Relaxed structures from a DFT study of a regular O atom near the interface of amorphous HfO2 on amorphous InGaZn4O7

They can include metastable forms and reference structures, such as a clean host or a free molecule. Learned potentials proposed many of the starting structures, and made any amorphous part.

A reaction's end (Ga11HHf40In11O157Zn44, charge +1), relaxed in r2SCAN:
264
Lattice="11 0 0 0 11 0 0 0 26.5684" pbc="T T T"
O 4.389 8.615 0.145
O 10.954 7.112 0.561
O 2.951 6.477 0.655
In 1.463 2.513 0.846
O 6.786 8.969 0.894
O 9.722 9.489 0.883
Zn 0.166 10.775 1.048
Zn 7.339 7.105 1.099
O 6.175 5.551 1.315
Zn 5.902 1.792 1.418
Zn 2.84 8.363 1.417
O 1.295 4.477 1.486
O 5.161 10.977 1.529
O 1.842 9.948 1.568
In 7.994 10.517 1.565
Zn 4.418 6.011 1.943
O 10.856 1.567 2.025
Zn 3.323 0.051 2.167
Zn 10.182 7.926 2.18
O 7.795 1.435 2.321
O 2.622 1.853 2.478
Zn 5.536 9.145 2.46
O 5.407 3.244 2.577
O 8.898 4.123 2.681
Zn 6.926 4.375 2.69
Ga 9.298 2.358 2.761
O 8.432 7.244 2.781
O 4.247 7.808 2.858
Zn 1.473 5.177 3.23
O 3.457 5.425 3.609
O 7.039 9.944 3.566
Zn 0.986 1.831 3.716
In 3.733 3.214 3.717
O 0.116 6.507 3.684
O 10.248 9.159 3.938
O 3.987 10.581 4.035
In 9.061 5.697 4.121
Zn 5.794 0.229 4.368
O 1.721 3.513 4.447
Zn 8.179 8.627 4.367
O 9.954 1.876 4.506
Ga 3.671 7.067 4.547
O 7.093 4.915 4.623
O 2.202 8.323 4.632
Zn 10.108 10.941 4.671
Ga 0.4 7.954 4.801
O 5.046 2.07 5.009
O 1.254 0.27 5.09
Ga 2.731 10.023 5.172
Zn 6.357 3.393 5.447
O 8.308 7.217 5.685
O 5.047 7.387 5.727
Zn 1.035 4.628 5.928
O 10.048 4.932 5.873
Zn 9.541 3.042 6.092
Zn 6.542 6.159 6.111
O 8.837 10.5 6.077
O 2.346 6.024 6.298
O 5.972 10.856 6.394
O 0.098 7.98 6.624
Ga 1.155 1.276 6.654
Zn 4.678 1.364 6.743
O 7.738 2.455 6.744
Zn 5.393 8.988 6.744
O 0.415 2.908 6.943
O 5.351 4.506 6.875
O 3.261 9.479 6.918
Ga 7.623 0.556 6.961
In 9.487 6.532 7.329
Zn 9.898 9.514 7.299
O 2.861 1.154 7.375
Zn 3.7 5.261 7.472
Zn 2.064 7.622 7.471
O 0.178 0.119 7.752
O 7.63 5.543 7.965
H 0.875 9.607 8.235
In 6.587 3.668 8.411
O 6.356 8.346 8.353
O 5.236 2.021 8.499
Ga 2.83 10.544 8.464
Zn 0.643 3.846 8.71
O 10.687 5.528 8.73
O 7.721 0.283 8.765
O 3.46 6.935 8.847
O 9.392 8.396 8.801
O 2.601 4.147 8.886
O 1.47 9.13 8.855
Zn 3.346 2.394 9.232
Ga 0.267 0.886 9.464
Zn 4.661 8.334 9.471
In 6.767 6.46 9.625
O 4.255 10.246 9.626
Zn 5.755 0.621 9.706
O 2.086 0.764 9.819
O 10.684 2.554 9.808
In 7.666 9.361 9.84
O 5.344 4.909 10.011
Zn 8.302 1.383 10.425
O 7.376 3.139 10.395
In 3.284 5.525 10.445
O 10.121 10.879 10.432
Ga 10.304 5.885 10.465
In 10.862 8.925 10.457
O 8.459 6.122 10.887
O 6.074 7.998 10.873
O 4.118 2.083 11.037
O 0.576 7.09 11.033
O 6.931 0.012 11.128
Zn 5.589 3.387 11.37
O 8.913 8.878 11.542
In 3.325 10.976 11.561
Zn 8.424 4.267 11.655
O 10.432 4.531 11.722
Zn 10.781 2.612 11.781
O 1.573 9.765 11.888
O 2.298 4.586 12.065
O 3.728 6.899 12.074
Zn 2.086 7.943 12.188
O 9.077 1.627 12.306
Zn 9.353 10.662 12.293
Zn 2.766 2.663 12.399
Zn 8.302 7.37 12.578
Ga 5.171 7.95 12.613
O 4.724 9.742 12.579
O 1.04 1.797 12.953
Zn 6.371 10.795 12.98
Zn 0.553 5.438 13.092
O 5.14 4.017 13.162
O 6.555 7.012 13.428
O 3.719 0.935 13.459
O 8.173 4.11 13.566
Zn 3.477 5.113 13.614
Zn 1.032 10.858 13.703
O 6.543 1.626 13.802
O 1.394 7.104 13.771
Ga 8.274 2.285 13.9
O 9.575 6.645 13.875
O 10.209 9.961 13.875
Zn 6.471 5.076 14.004
O 7.179 9.583 14.282
O 2.949 3.201 14.385
Zn 10.751 8.113 14.357
O 10.924 4.246 14.627
Zn 4.076 10.259 14.621
Hf 4.804 2.239 14.692
O 4.529 8.203 14.699
O 2.181 9.703 14.857
Hf 1.137 2.68 14.986
O 9.334 1.515 15.19
Hf 9.28 5.247 15.351
O 3.111 5.747 15.429
Hf 2.585 7.704 15.425
Hf 8.754 10.311 15.391
Hf 6.518 7.839 15.545
O 0.999 0.84 15.592
O 7.27 5.887 15.622
O 4.756 0.683 16.02
O 5.102 3.769 16.033
O 8.479 8.331 16.119
O 8.193 3.736 16.217
O 0.658 7.907 16.162
O 7.534 0.457 16.539
O 10.273 9.973 16.623
O 1.829 3.307 16.801
Hf 1.327 10.271 16.876
O 5.376 6.573 17.011
O 5.877 9.103 17.012
Hf 3.38 4.635 17.127
O 9.816 6.008 17.124
Hf 8.728 2.057 17.238
O 2.919 8.785 17.172
Hf 6.603 4.709 17.383
Hf 10.122 8.01 17.489
Hf 5.843 0.071 17.671
O 1.95 0.698 18.084
O 10.241 3.502 18.07
Hf 4.471 7.921 18.197
O 10.161 1.013 18.291
O 7.243 2.868 18.337
O 2.964 6.236 18.306
Hf 0.904 2.301 18.517
O 4.882 4.269 18.497
O 0.364 9.369 18.648
O 7.682 5.809 18.737
O 8.759 8.663 18.921
O 7.497 0.298 19.002
O 4.73 9.879 18.973
O 5.087 1.491 19.207
O 2.309 3.805 19.208
Hf 9.562 5.105 19.189
O 0.254 6.814 19.295
Hf 9.354 10.603 19.574
O 5.631 7.413 19.834
Hf 4.18 3.23 20.09
Hf 1.828 5.67 20.084
Hf 7.201 1.988 20.326
Hf 7.657 7.688 20.299
O 8.641 3.635 20.391
Hf 1.074 8.781 20.395
O 0.623 1.996 20.517
O 2.745 7.564 20.609
O 2.389 10.317 20.569
Hf 4.35 10.972 20.56
O 10.939 4.665 20.746
O 8.978 1.119 20.851
O 8.969 6.396 20.939
O 5.888 3.416 21.11
O 10.869 10.344 21.056
O 3.326 1.672 21.183
O 3.559 4.994 21.191
O 8.339 9.513 21.288
O 6.157 0.514 21.433
Hf 10.006 2.739 21.575
Hf 4.681 7.371 21.672
Hf 1.576 0.723 21.843
O 4.7 9.438 21.89
O 10.942 7.977 22.067
O 6.701 7.977 22.165
O 1.396 5.937 22.315
Hf 10.207 5.889 22.471
O 7.841 2.525 22.673
O 5.728 5.878 22.652
Hf 6.58 10.031 22.718
Hf 9.875 9.864 22.851
O 10.832 1.146 22.954
O 1.719 3.246 22.953
Hf 6.531 4.063 22.975
O 1.624 9.714 23
Hf 2.942 4.671 23.142
O 10.29 3.935 23.215
O 8.265 5.48 23.44
O 3.556 7.29 23.363
Hf 1.525 7.702 23.47
O 4.613 3.475 23.632
O 8.27 10.878 23.566
O 2.365 0.99 23.78
O 8.825 8.262 23.79
Hf 7.101 7.068 24.098
O 5.71 0.585 24.238
Hf 0.526 2.47 24.491
O 10.951 6.711 24.488
O 6.031 8.879 24.508
Hf 7.75 1.508 24.65
O 10.772 9.668 24.741
Hf 4.052 1.882 24.856
Zn 9.127 4.143 24.908
O 2.453 5.68 24.859
O 7.171 3.574 24.975
Hf 1.831 10.43 24.989
O 9.535 2.09 25.116
O 5.591 6.11 25.262
O 2.14 8.416 25.292
Hf 3.909 7.167 25.465
O 2.383 2.913 25.584
Hf 9.844 8.089 25.645
O 3.647 0.022 25.777
O 10.973 4.101 25.754
O 8.188 6.982 25.912
O 0.815 0.872 26.057
Hf 5.548 10.185 26.055
O 7.265 0.402 26.323
Zn 5.898 4.396 26.266
O 5.093 2.604 26.385
Hf 1.088 5.636 26.407

A reaction's end (Ga11HHf40In11O157Zn44, charge +1), relaxed in r2SCAN:
264
Lattice="11 0 0 0 11 0 0 0 26.5684" pbc="T T T"
O 4.379 8.594 0.154
O 10.959 7.096 0.55
O 2.949 6.453 0.657
In 1.47 2.489 0.837
O 6.768 8.94 0.91
O 9.722 9.466 0.895
Zn 0.158 10.762 1.036
Zn 7.339 7.081 1.092
O 6.167 5.53 1.311
Zn 5.911 1.751 1.402
O 1.286 4.45 1.472
Zn 2.839 8.334 1.452
O 1.84 9.927 1.53
O 5.161 10.944 1.533
In 7.984 10.476 1.582
O 10.863 1.541 2.008
Zn 4.425 6.013 1.97
Zn 3.318 0.023 2.154
Zn 10.221 7.916 2.191
O 7.795 1.393 2.332
O 2.621 1.825 2.465
Zn 5.519 9.103 2.492
O 5.416 3.186 2.575
O 8.898 4.077 2.616
Ga 9.304 2.315 2.748
Zn 6.925 4.322 2.655
O 8.451 7.237 2.747
O 4.21 7.782 2.9
Zn 1.487 5.16 3.206
O 3.466 5.385 3.6
O 0.132 6.501 3.646
O 7.029 9.907 3.585
Zn 0.987 1.802 3.707
In 3.738 3.182 3.704
In 9.069 5.66 4.031
O 10.247 9.126 4.002
O 3.977 10.58 4.023
Zn 5.786 0.211 4.363
O 1.731 3.485 4.429
Zn 8.203 8.61 4.372
O 9.977 1.844 4.49
O 7.108 4.868 4.577
Ga 3.602 7.005 4.632
O 2.174 8.332 4.633
Ga 0.392 7.904 4.849
Zn 10.144 10.901 4.76
O 5.036 2.046 5.026
O 1.274 0.293 5.136
Ga 2.733 10.013 5.175
Zn 6.347 3.376 5.432
O 8.299 7.15 5.628
O 5.056 7.392 5.721
O 10.072 4.863 5.759
Zn 1.098 4.658 5.886
Zn 6.53 6.149 6.016
Zn 9.576 2.997 6.055
O 8.835 10.581 6.129
O 2.461 6.046 6.208
O 5.963 10.851 6.412
O 0.175 7.655 6.648
Ga 1.21 1.361 6.663
Zn 4.647 1.313 6.754
O 7.754 2.489 6.757
O 5.386 4.522 6.847
Zn 5.358 8.987 6.755
O 0.466 2.995 6.934
O 3.314 9.521 6.9
Ga 7.555 0.618 6.959
In 9.483 6.364 7.191
O 2.869 1.175 7.468
Zn 3.751 5.294 7.458
Zn 2.032 7.648 7.546
Zn 9.667 10.223 7.824
O 0.26 0.316 7.851
O 7.639 5.567 7.969
H 10.513 8.253 7.973
In 6.612 3.702 8.395
O 6.381 8.4 8.39
O 5.316 2.029 8.454
Ga 2.701 10.478 8.487
O 9.792 8.452 8.645
O 8.056 0.195 8.727
Zn 0.654 3.895 8.718
O 10.655 5.545 8.735
O 3.528 6.875 8.818
O 2.617 4.17 8.861
O 1.643 9.041 8.954
Zn 3.343 2.41 9.181
Zn 4.562 8.371 9.461
Ga 0.359 1.007 9.569
In 6.748 6.516 9.6
O 4.23 10.281 9.638
O 2.142 0.822 9.932
Zn 5.49 0.854 9.945
O 10.683 2.642 9.854
O 5.378 4.937 10.007
In 7.395 9.474 9.966
Zn 8.322 1.422 10.389
O 7.404 3.17 10.379
In 3.313 5.507 10.441
In 0.097 9.006 10.383
Ga 10.275 5.942 10.46
O 10.239 10.901 10.454
O 8.431 6.176 10.87
O 5.97 8.013 10.883
O 4.209 2.144 10.983
O 6.841 0.167 11.106
O 0.517 7.121 11.106
Zn 5.636 3.473 11.385
O 8.839 8.931 11.401
Zn 8.416 4.318 11.64
In 3.29 10.919 11.584
O 10.408 4.586 11.727
Zn 10.765 2.673 11.83
O 2.31 4.553 12.038
O 1.576 9.74 11.971
O 3.718 6.868 12.11
Zn 2.076 7.899 12.213
Zn 9.411 10.646 12.24
O 9.075 1.615 12.286
Zn 2.79 2.639 12.384
Zn 8.315 7.443 12.545
O 4.736 9.758 12.613
Ga 5.141 7.948 12.661
O 1.035 1.81 12.955
Zn 6.362 10.841 13.003
Zn 0.53 5.46 13.084
O 5.14 4.043 13.173
O 3.724 0.975 13.402
O 6.575 7.036 13.418
O 8.174 4.119 13.549
Zn 3.454 5.122 13.61
Zn 1.013 10.865 13.733
O 6.543 1.656 13.804
O 1.393 7.082 13.805
O 10.196 9.945 13.848
Ga 8.282 2.292 13.878
O 9.55 6.674 13.865
Zn 6.483 5.105 13.987
O 7.188 9.598 14.256
O 2.945 3.21 14.386
Zn 10.755 8.112 14.364
O 10.915 4.254 14.616
Zn 4.072 10.277 14.629
Hf 4.802 2.267 14.69
O 4.527 8.188 14.689
O 2.193 9.705 14.87
Hf 1.133 2.69 14.983
O 9.337 1.519 15.172
Hf 9.274 5.261 15.34
O 3.113 5.745 15.442
Hf 2.587 7.698 15.448
Hf 8.753 10.323 15.376
Hf 6.522 7.842 15.543
O 1.002 0.844 15.587
O 7.266 5.891 15.618
O 4.752 0.685 15.991
O 5.096 3.766 16.043
O 8.471 8.344 16.113
O 8.198 3.745 16.207
O 0.66 7.913 16.169
O 7.532 0.465 16.527
O 10.276 9.976 16.599
O 1.82 3.309 16.8
Hf 1.327 10.274 16.881
O 5.387 6.587 17.009
O 5.868 9.117 16.993
Hf 3.372 4.634 17.141
O 9.814 6.017 17.113
Hf 8.73 2.064 17.227
O 2.918 8.788 17.186
Hf 6.603 4.71 17.382
Hf 10.113 8.018 17.484
Hf 5.844 0.08 17.664
O 1.95 0.703 18.081
O 10.237 3.504 18.063
Hf 4.479 7.925 18.2
O 10.158 1.012 18.28
O 7.242 2.864 18.325
O 2.97 6.243 18.309
Hf 0.898 2.303 18.517
O 4.884 4.275 18.5
O 0.348 9.378 18.645
O 7.682 5.803 18.729
O 8.75 8.662 18.914
O 7.493 0.292 18.993
O 4.74 9.881 18.967
O 5.085 1.49 19.198
O 2.311 3.809 19.199
Hf 9.56 5.105 19.187
O 0.258 6.821 19.293
Hf 9.353 10.6 19.572
O 5.632 7.414 19.836
Hf 4.18 3.228 20.09
Hf 1.823 5.667 20.093
Hf 7.199 1.983 20.32
Hf 7.657 7.694 20.308
O 8.64 3.631 20.383
Hf 1.067 8.775 20.39
O 0.62 1.992 20.512
O 2.737 7.558 20.626
O 2.387 10.311 20.565
Hf 4.349 10.968 20.558
O 10.938 4.663 20.737
O 8.975 1.116 20.843
O 8.965 6.392 20.937
O 5.889 3.409 21.106
O 10.865 10.338 21.053
O 3.324 1.668 21.175
O 3.557 4.984 21.193
O 8.341 9.509 21.283
O 6.155 0.51 21.428
Hf 10.002 2.734 21.573
Hf 4.681 7.364 21.676
Hf 1.573 0.718 21.842
O 4.695 9.435 21.89
O 10.944 7.964 22.057
O 6.697 7.98 22.169
O 1.394 5.917 22.314
Hf 10.199 5.886 22.477
O 5.738 5.87 22.641
O 7.843 2.517 22.669
Hf 6.571 10.033 22.726
O 10.829 1.137 22.949
O 1.715 3.22 22.942
Hf 9.879 9.851 22.854
Hf 6.533 4.053 22.975
O 1.607 9.703 22.996
Hf 2.935 4.648 23.141
O 10.288 3.928 23.208
O 8.264 5.469 23.44
O 3.562 7.274 23.364
Hf 1.531 7.688 23.459
O 4.612 3.462 23.626
O 8.271 10.867 23.565
O 2.373 0.967 23.774
O 8.833 8.244 23.781
Hf 7.098 7.06 24.096
O 5.713 0.569 24.23
Hf 0.522 2.455 24.489
O 10.952 6.702 24.476
O 6.034 8.868 24.513
Hf 7.747 1.491 24.657
O 10.765 9.662 24.749
Hf 4.055 1.862 24.849
Zn 9.124 4.129 24.906
O 2.452 5.66 24.855
O 7.17 3.559 24.974
Hf 1.832 10.412 24.99
O 9.532 2.076 25.114
O 5.589 6.096 25.255
O 2.14 8.398 25.28
Hf 3.903 7.146 25.474
O 2.385 2.899 25.571
Hf 9.848 8.074 25.645
O 10.971 4.089 25.74
O 3.649 0.006 25.775
O 8.187 6.975 25.905
O 0.814 0.861 26.044
Hf 5.543 10.16 26.069
O 7.264 0.379 26.329
Zn 5.889 4.381 26.261
O 5.097 2.582 26.377
Hf 1.09 5.618 26.402

A reaction's end (Ga11HHf40In11O157Zn44, charge +1), relaxed in HSE06:
264
Lattice="11 0 0 0 11 0 0 0 26.5684" pbc="T T T"
O 4.402 8.637 0.114
O 2.949 6.51 0.637
O 10.948 7.134 0.553
In 1.46 2.544 0.846
O 6.798 8.998 0.876
O 9.718 9.525 0.865
Zn 0.171 10.808 1.049
Zn 7.331 7.122 1.085
O 6.165 5.566 1.313
Zn 5.898 1.816 1.408
Zn 2.842 8.41 1.352
O 5.145 0.005 1.504
O 1.305 4.509 1.472
In 7.995 10.549 1.541
O 1.845 9.981 1.576
Zn 4.406 6.045 1.923
O 10.866 1.613 2.027
Zn 10.137 7.952 2.147
Zn 3.314 0.099 2.182
O 7.822 1.455 2.299
Zn 5.55 9.201 2.429
O 2.615 1.905 2.486
O 5.402 3.25 2.594
O 8.889 4.149 2.713
Zn 6.911 4.4 2.701
Ga 9.305 2.389 2.764
O 8.423 7.259 2.788
O 4.258 7.862 2.816
Zn 1.486 5.207 3.217
O 7.041 9.976 3.549
O 3.467 5.488 3.624
Zn 0.989 1.891 3.729
In 3.735 3.25 3.726
O 0.118 6.521 3.71
O 10.256 9.206 3.893
O 3.98 10.602 4.035
In 9.033 5.727 4.141
Zn 5.784 0.241 4.38
Zn 8.177 8.663 4.379
O 9.974 1.918 4.508
O 1.737 3.581 4.46
Ga 3.737 7.155 4.486
O 7.073 4.916 4.635
Ga 0.429 8.022 4.702
O 2.224 8.349 4.681
Zn 10.117 10.974 4.697
O 5.005 2.095 5.029
O 1.262 0.3 5.107
Ga 2.752 10.065 5.206
Zn 6.348 3.389 5.477
O 8.265 7.228 5.685
O 5.052 7.423 5.726
Zn 1.007 4.708 5.947
O 10.01 4.994 5.893
O 8.802 10.533 6.046
Zn 9.553 3.084 6.103
Zn 6.495 6.144 6.111
O 5.976 10.889 6.388
O 2.313 6.051 6.467
O 10.903 8.121 6.509
Ga 1.141 1.342 6.656
Zn 4.629 1.343 6.753
O 7.741 2.486 6.759
Zn 5.442 9.009 6.794
Ga 7.612 0.599 6.949
O 0.442 2.994 6.94
O 5.337 4.475 6.899
O 3.367 9.483 6.904
H 0.568 8.348 7.196
O 2.818 1.092 7.384
In 9.368 6.554 7.364
Zn 3.661 5.119 7.507
Zn 9.841 9.764 7.452
Zn 2.524 7.633 7.607
O 0.058 0.302 7.725
O 7.55 5.558 7.995
In 6.561 3.655 8.447
O 6.373 8.38 8.419
O 5.223 2.005 8.501
Ga 2.658 10.442 8.463
O 1.451 8.995 8.643
O 7.75 0.255 8.74
Zn 0.621 3.902 8.733
O 10.603 5.557 8.734
O 9.388 8.397 8.739
O 2.6 4.117 8.95
O 3.707 6.867 8.964
Zn 3.309 2.317 9.243
Ga 0.234 0.931 9.455
Zn 5.738 0.536 9.626
Zn 4.715 8.41 9.603
O 4.172 10.255 9.611
In 6.699 6.444 9.666
O 2.032 0.726 9.811
O 10.695 2.594 9.839
In 7.717 9.333 9.865
O 5.368 4.84 10.07
In 0.002 8.919 10.246
Zn 8.263 1.346 10.44
O 7.375 3.104 10.403
O 10.146 10.823 10.37
In 3.344 5.471 10.508
Ga 10.272 5.919 10.481
O 8.425 6.107 10.884
O 6.114 7.978 10.943
O 0.566 7.106 11.007
O 4.078 2.05 11.05
O 6.902 10.973 11.081
Zn 5.59 3.299 11.401
O 8.975 8.834 11.496
Zn 8.424 4.262 11.642
In 3.328 10.966 11.559
O 10.428 4.556 11.725
Zn 10.768 2.628 11.801
O 1.602 9.761 11.866
O 2.31 4.578 12.097
O 3.73 6.893 12.098
Zn 2.062 7.922 12.174
Zn 9.469 10.589 12.238
O 9.092 1.566 12.287
Zn 2.758 2.652 12.424
Zn 8.301 7.378 12.57
O 4.722 9.733 12.579
Ga 5.159 7.939 12.668
Zn 6.381 10.77 12.949
O 1.028 1.806 12.973
Zn 0.538 5.437 13.109
O 5.148 3.993 13.181
O 3.718 0.928 13.466
O 6.559 7.001 13.458
O 8.18 4.074 13.557
Zn 3.486 5.091 13.645
Zn 1.045 10.856 13.713
O 6.541 1.605 13.768
O 1.39 7.104 13.776
Ga 8.275 2.248 13.861
O 9.566 6.633 13.889
O 10.223 9.954 13.884
Zn 6.498 5.06 14.001
O 7.192 9.575 14.275
O 2.958 3.184 14.414
Zn 10.746 8.104 14.355
O 10.926 4.241 14.644
Zn 4.077 10.259 14.626
Hf 4.813 2.229 14.688
O 4.53 8.195 14.701
O 2.186 9.706 14.873
Hf 1.139 2.675 14.996
O 9.309 1.505 15.181
Hf 9.285 5.243 15.372
O 3.105 5.75 15.447
Hf 2.577 7.704 15.426
Hf 8.755 10.313 15.382
O 0.986 0.841 15.6
O 7.282 5.876 15.634
Hf 6.53 7.828 15.55
O 4.774 0.68 16.018
O 5.104 3.761 16.04
O 8.485 8.331 16.118
O 8.197 3.741 16.23
O 0.658 7.916 16.166
O 7.541 0.447 16.547
O 10.268 9.975 16.619
O 1.822 3.307 16.81
Hf 1.321 10.271 16.878
O 5.391 6.572 17.012
O 5.877 9.099 17.007
Hf 3.381 4.621 17.13
O 9.829 6.016 17.144
Hf 8.728 2.054 17.23
O 2.918 8.772 17.175
Hf 6.599 4.7 17.383
Hf 10.117 8.025 17.484
Hf 5.852 0.065 17.67
O 1.942 0.701 18.08
O 10.24 3.497 18.062
Hf 4.481 7.922 18.189
O 10.155 1.019 18.291
O 7.243 2.855 18.332
O 2.979 6.226 18.307
Hf 0.902 2.302 18.517
O 4.881 4.258 18.497
O 0.345 9.391 18.645
O 7.679 5.798 18.741
O 8.759 8.664 18.921
O 7.497 0.29 19.007
O 4.737 9.875 18.966
O 5.088 1.484 19.209
O 2.318 3.802 19.201
Hf 9.545 5.085 19.191
O 0.308 6.868 19.334
Hf 9.358 10.604 19.57
O 5.641 7.423 19.833
Hf 4.179 3.224 20.09
Hf 1.852 5.679 20.073
Hf 7.199 1.98 20.319
Hf 7.664 7.688 20.296
O 8.644 3.624 20.381
Hf 1.071 8.763 20.376
O 0.624 1.998 20.519
O 2.764 7.569 20.603
O 2.394 10.306 20.562
Hf 4.35 10.968 20.551
O 10.942 4.673 20.729
O 8.978 1.116 20.849
O 8.985 6.397 20.92
O 5.891 3.411 21.104
O 10.875 10.337 21.05
O 3.323 1.662 21.175
O 3.561 4.989 21.183
O 8.348 9.513 21.286
O 6.153 0.514 21.428
Hf 10.006 2.729 21.572
Hf 4.689 7.391 21.665
Hf 1.575 0.709 21.83
O 4.712 9.444 21.888
O 10.946 7.989 22.073
O 6.71 7.983 22.157
O 1.401 5.957 22.306
Hf 10.227 5.888 22.445
O 5.727 5.89 22.65
O 7.844 2.533 22.664
Hf 6.589 10.037 22.711
Hf 9.873 9.869 22.839
O 10.842 1.159 22.943
O 1.737 3.285 22.979
Hf 6.536 4.076 22.958
O 1.638 9.729 22.997
Hf 2.96 4.704 23.136
O 10.297 3.944 23.194
O 8.271 5.497 23.42
O 3.553 7.293 23.351
Hf 1.522 7.719 23.468
O 4.618 3.495 23.628
O 8.274 10.887 23.559
O 2.354 1.014 23.772
O 8.824 8.283 23.79
Hf 7.11 7.079 24.089
O 5.721 0.602 24.233
Hf 0.54 2.483 24.484
O 10.957 6.726 24.487
O 6.042 8.895 24.491
Hf 7.757 1.524 24.632
O 10.786 9.669 24.722
Hf 4.05 1.903 24.849
Zn 9.136 4.15 24.885
O 2.459 5.702 24.857
O 7.176 3.589 24.952
Hf 1.834 10.452 24.974
O 9.539 2.113 25.098
O 5.596 6.136 25.256
O 2.148 8.437 25.282
Hf 3.914 7.186 25.445
O 2.391 2.916 25.599
Hf 9.847 8.106 25.63
O 3.654 0.037 25.744
O 10.988 4.115 25.745
O 8.195 6.996 25.904
Hf 5.557 10.21 26.033
O 0.82 0.889 26.051
Zn 5.905 4.416 26.246
O 7.266 0.428 26.311
O 5.097 2.627 26.37
Hf 1.085 5.66 26.39
